Relaxed structures: P6/mmm YSi2(10-10) on I4mm BaSrTi2O6(110) [perovskite (100)]

2 cells of YSi2(10-10) on 1 of BaSrTi2O6(110), with [1-21-3] along [1-11]; the film is strained by −0.8% and −2.5% in the plane and +2.5% along its normal. The learned potential PET-MAD placed the film on the substrate, for up to three pairs of terminations. DFT then relaxed up to 6 Å on each side of the interface, with the rest of the substrate held and the rest of the film rigid, and the same atoms of each slab alone.

The strained slab of P6/mmm YSi2(10-10) alone (16 Si and 8 Y atoms), relaxed in r2SCAN+rVV10:
24
Lattice="5.5915 0 0 -0.0288 5.5914 0 0 0 26.88" pbc="T T F"
Si 1.335 1.431 6.991
Si 4.116 4.226 6.991
Y 4.132 1.43 8.125
Y 1.321 4.226 8.125
Si 1.337 1.431 9.269
Si 4.119 4.227 9.269
Si 2.739 0.03 10.507
Si 5.52 2.825 10.507
Y 5.536 0.03 11.711
Y 2.725 2.826 11.711
Si 2.74 0.03 12.82
Si 5.521 2.825 12.82
Si 1.334 1.427 14.06
Si 4.115 4.223 14.06
Y 4.131 1.427 15.168
Y 1.321 4.223 15.168
Si 1.336 1.427 16.385
Si 4.117 4.223 16.385
Si 2.749 0.038 17.634
Si 5.53 2.833 17.634
Y 5.539 0.038 18.814
Y 2.728 2.834 18.814
Si 2.739 0.038 19.917
Si 5.52 2.833 19.917

The interface (5 Ba, 30 O, 16 Si, 5 Sr, 10 Ti and 8 Y atoms), relaxed in r2SCAN+rVV10:
74
Lattice="5.5915 0 0 -0.0288 5.5914 0 0 0 46.08" pbc="T T F"
O 4.052 1.434 6.58
O 1.283 1.476 6.587
O 1.266 4.208 6.575
O 4.03 4.243 6.593
Ti 2.86 0.03 6.693
Ti 0.057 2.826 6.691
Sr 2.8 2.828 8.414
Ba 5.584 0.033 8.494
O 2.732 0.042 8.551
O 5.501 2.837 8.55
Ti 2.846 0.019 10.544
O 1.296 1.448 10.535
O 4.104 1.436 10.517
Ti 0.034 2.813 10.544
O 1.292 4.233 10.533
O 4.089 4.256 10.523
O 2.739 0.049 12.489
Sr 5.584 0.007 12.489
Ba 2.758 2.819 12.489
O 5.528 2.852 12.489
O 1.331 1.457 14.461
O 4.134 1.45 14.466
Ti -0.013 2.795 14.461
O 1.324 4.246 14.456
O 4.112 4.253 14.461
Ti 2.768 5.59 14.461
Ba 5.568 0.024 16.433
O 2.747 0.056 16.433
Sr 2.774 2.803 16.433
O 5.521 2.845 16.433
O 1.331 1.457 18.405
O 4.134 1.45 18.4
Ti -0.013 2.795 18.405
O 1.324 4.246 18.41
O 4.112 4.253 18.405
Ti 2.768 5.59 18.405
Sr 5.569 0.023 20.334
O 2.756 0.039 20.409
Ba 2.752 2.825 20.352
O 5.538 2.836 20.409
Ti 2.761 0.036 22.316
Ti 5.542 2.831 22.316
O 1.357 1.434 22.393
O 4.146 1.439 22.402
O 1.347 4.224 22.398
O 4.137 4.228 22.393
Sr 2.746 2.832 24.116
Ba 5.557 0.035 24.262
O 2.762 0.032 24.44
O 5.548 2.831 24.44
Si 2.764 0.033 26.191
Si 5.547 2.829 26.191
Y 5.566 0.035 27.774
Y 2.756 2.83 27.751
Si 2.771 0.034 28.762
Si 5.553 2.83 28.762
Si 1.364 1.429 30.058
Si 4.147 4.228 30.058
Y 4.16 1.433 31.263
Y 1.355 4.224 31.263
Si 1.367 1.43 32.419
Si 4.148 4.226 32.419
Si 2.771 0.032 33.66
Si 5.553 2.828 33.66
Y 5.568 0.032 34.767
Y 2.758 2.828 34.767
Si 2.773 0.032 35.984
Si 5.554 2.828 35.984
Si 1.376 1.438 37.233
Si 4.157 4.234 37.233
Y 4.166 1.439 38.413
Y 1.356 4.234 38.413
Si 1.366 1.438 39.517
Si 4.148 4.234 39.517
